Relaxed structures from a DFT study of these cases:
- MoCl5 adsorbed on a full inhibitor layer of (dimethylamino)trimethylsilane (bound by SiMe3(NMe2) → SiC5H14N* + ½ H2; 2.0 per nm²), less one molecule per cell, on bare W(110)
- the reaction MoCl5 → MoCl4* + Cl* at a full inhibitor layer of (dimethylamino)trimethylsilane (bound by SiMe3(NMe2) → SiC5H14N* + ½ H2; 2.0 per nm²) on bare W(110)
- MoCl5 adsorbed on a full inhibitor layer of (dimethylamino)trimethylsilane (bound by SiMe3(NMe2) → SiC5H14N* + ½ H2; 2.0 per nm²) on bare W(110)

They can include metastable forms and reference structures, such as a clean host or a free molecule. Learned potentials proposed many of the starting structures, and made any amorphous part.

A slab (C10H28N2Si2W84), relaxed in r2SCAN+rVV10 with the first 42 atoms held:
126
Lattice="12.9382 0 0 -5.9863 11.47 0 0 0 25" pbc="T T F"
W 3.862 0.273 6
W 11.586 0.819 6
W 6.373 1.365 6
W 1.159 1.912 6
W 8.883 2.458 6
W 3.669 3.004 6
W -1.545 3.55 6
W 6.179 4.096 6
W 0.965 4.643 6
W 8.69 5.189 6
W 3.476 5.735 6
W -1.738 6.281 6
W 5.986 6.827 6
W 0.772 7.374 6
W 8.497 7.92 6
W 3.283 8.466 6
W -1.931 9.012 6
W 5.793 9.558 6
W 0.579 10.104 6
W -4.635 10.651 6
W 3.09 11.197 6
W 0 0 8.235
W 7.724 0.546 8.235
W 2.51 1.092 8.235
W 10.235 1.639 8.235
W 5.021 2.185 8.235
W -0.193 2.731 8.235
W 7.531 3.277 8.235
W 2.317 3.823 8.235
W 10.042 4.37 8.235
W 4.828 4.916 8.235
W -0.386 5.462 8.235
W 7.338 6.008 8.235
W 2.124 6.554 8.235
W -3.09 7.101 8.235
W 4.635 7.647 8.235
W -0.579 8.193 8.235
W 7.145 8.739 8.235
W 1.931 9.285 8.235
W -3.283 9.832 8.235
W 4.441 10.378 8.235
W -0.772 10.924 8.235
W 5.805 9.55 10.449
W 3.866 0.27 10.473
W 11.582 0.816 10.475
W 6.367 1.377 10.459
W 1.163 1.914 10.473
W 8.884 2.458 10.487
W 3.669 3 10.469
W -1.539 3.551 10.467
W 6.184 4.112 10.477
W 0.96 4.643 10.47
W 8.686 5.183 10.488
W 3.471 5.729 10.468
W -1.746 6.268 10.473
W 5.981 6.828 10.47
W 0.778 7.384 10.483
W 8.49 7.906 10.478
W 3.28 8.468 10.479
W -1.932 9.015 10.467
W 0.584 10.108 10.487
W -4.631 10.658 10.469
W 3.075 11.183 10.474
W 0.029 0.016 12.626
W 2.519 1.096 12.65
W 10.268 1.633 12.626
W 5.051 2.177 12.616
W -0.199 2.725 12.636
W 2.314 3.811 12.634
W 4.804 4.911 12.615
W -0.4 5.441 12.631
W 2.12 6.535 12.623
W -3.102 7.091 12.62
W 4.596 7.661 12.605
W -0.601 8.186 12.62
W 7.131 8.768 12.606
W -3.28 9.832 12.625
W 4.433 10.351 12.621
W -0.761 10.924 12.628
W 7.757 0.506 12.661
W 7.551 3.255 12.662
W 10 4.374 12.732
W 7.308 6.058 12.745
W 1.88 9.225 12.811
C 9.377 0.267 14.314
H 4.146 10.871 14.531
C 8.93 3.771 14.639
H 7.889 3.299 14.706
H 9.94 1.099 14.809
N 7.204 6.09 15.133
H 9.523 3.02 15.176
H 5.102 5.846 15.153
H -2.716 7.216 15.188
N 1.897 9.33 15.188
H 6.227 7.955 15.318
H 7.994 8.057 15.317
H 5.746 0.348 15.409
H 6.007 4.34 15.378
H 2.756 7.419 15.446
H -0.226 9.459 15.361
H 0.447 7.829 15.514
H 3.926 8.743 15.45
C 5.987 5.401 15.631
Si 2.185 11.081 15.621
Si 8.694 5.245 15.745
C 7.144 7.472 15.67
C 2.932 8.444 15.785
C 0.602 8.881 15.771
H -1.908 5.915 16.037
C -2.851 6.466 15.978
C 6.594 0.506 16.076
H 6.799 1.581 16.065
H 5.887 5.516 16.717
H 7.136 7.466 16.77
H -2.997 7.005 16.92
H 2.884 8.475 16.88
H 0.616 8.981 16.866
H 6.312 0.226 17.097
H 4.184 10.725 17.12
C 3.177 11.136 17.218
H 9.264 0.716 17.511
H 7.598 3.808 17.5
C 8.339 4.61 17.482
H 9.271 4.205 17.891
H 2.673 10.622 18.041
H 8.007 5.396 18.165

A slab (C10Cl5H28MoN2Si2W84, net moment 0.8 μB), relaxed in r2SCAN+rVV10 with the first 42 atoms held:
132
Lattice="12.9382 0 0 -5.9863 11.47 0 0 0 25" pbc="T T F"
W 3.862 0.273 6
W 11.586 0.819 6
W 6.373 1.365 6
W 1.159 1.912 6
W 8.883 2.458 6
W 3.669 3.004 6
W -1.545 3.55 6
W 6.179 4.096 6
W 0.965 4.643 6
W 8.69 5.189 6
W 3.476 5.735 6
W -1.738 6.281 6
W 5.986 6.827 6
W 0.772 7.374 6
W 8.497 7.92 6
W 3.283 8.466 6
W -1.931 9.012 6
W 5.793 9.558 6
W 0.579 10.104 6
W -4.635 10.651 6
W 3.09 11.197 6
W 0 0 8.235
W 7.724 0.546 8.235
W 2.51 1.092 8.235
W 10.235 1.639 8.235
W 5.021 2.185 8.235
W -0.193 2.731 8.235
W 7.531 3.277 8.235
W 2.317 3.823 8.235
W 10.042 4.37 8.235
W 4.828 4.916 8.235
W -0.386 5.462 8.235
W 7.338 6.008 8.235
W 2.124 6.554 8.235
W -3.09 7.101 8.235
W 4.635 7.647 8.235
W -0.579 8.193 8.235
W 7.145 8.739 8.235
W 1.931 9.285 8.235
W -3.283 9.832 8.235
W 4.441 10.378 8.235
W -0.772 10.924 8.235
W -1.56 3.566 10.446
W 3.878 0.265 10.456
W 11.591 0.83 10.482
W 6.371 1.378 10.453
W 1.164 1.91 10.479
W 8.879 2.459 10.477
W 3.663 2.982 10.474
W 6.18 4.114 10.478
W 0.948 4.63 10.481
W 8.681 5.19 10.489
W 3.467 5.717 10.469
W -1.748 6.272 10.476
W 5.978 6.835 10.463
W 0.775 7.372 10.49
W 8.485 7.915 10.482
W 3.28 8.467 10.472
W -1.933 9.007 10.46
W 5.813 9.569 10.46
W 0.587 10.103 10.488
W -4.621 10.677 10.482
W 3.074 11.181 10.473
W 10.23 1.63 12.599
W 5.096 2.167 12.59
W 4.828 4.919 12.6
W 2.12 6.54 12.606
W -3.109 7.088 12.634
W 4.59 7.666 12.592
W -0.595 8.18 12.622
W 7.128 8.776 12.599
W -3.277 9.802 12.604
W 4.408 10.351 12.592
W -0.734 10.898 12.579
W 7.759 0.506 12.66
W 2.585 1.061 12.738
W -0.239 2.733 12.662
W 7.556 3.258 12.659
W 2.347 3.77 12.725
W 9.961 4.371 12.702
W -0.386 5.474 12.664
W 7.294 6.071 12.732
W 0.033 0.062 12.774
W 1.873 9.223 12.825
C 9.395 0.258 14.304
H 4.153 10.857 14.507
C 8.889 3.824 14.636
H 7.856 3.347 14.724
H 9.973 1.09 14.788
Cl -0.684 4.096 14.804
Mo 1.06 2.117 14.898
H -2.788 7.316 15.015
H 5.052 5.851 15.101
N 7.148 6.135 15.094
Cl 2.993 0.687 15.152
H 9.502 3.087 15.172
Cl 2.537 4.066 15.158
H 6.115 7.972 15.249
H 7.883 8.131 15.23
N 1.871 9.344 15.187
Cl 6.778 11.452 15.206
H 5.921 0.572 15.416
H 5.986 4.361 15.362
H 2.589 7.372 15.446
H -0.236 9.63 15.378
H 0.31 7.945 15.462
H 3.852 8.614 15.45
C 5.943 5.426 15.592
C 7.053 7.526 15.601
Si 8.658 5.328 15.714
Si 2.262 11.074 15.665
C 2.84 8.382 15.784
C 0.545 8.972 15.758
C -2.946 6.627 15.862
C 6.734 0.577 16.141
H -1.984 6.146 16.052
H 7.044 1.619 16.266
H 5.827 5.558 16.674
H -3.179 7.263 16.723
H 7.055 7.55 16.699
H 2.795 8.412 16.877
H 0.569 9.024 16.855
H 6.359 0.227 17.107
H 4.284 10.546 17.062
C 3.32 11.035 17.209
Cl 0.706 2.313 17.281
H 9.516 0.599 17.501
H 7.614 3.955 17.54
C 8.357 4.752 17.473
H 9.298 4.356 17.867
H 8.047 5.561 18.139
H 2.812 10.558 18.051
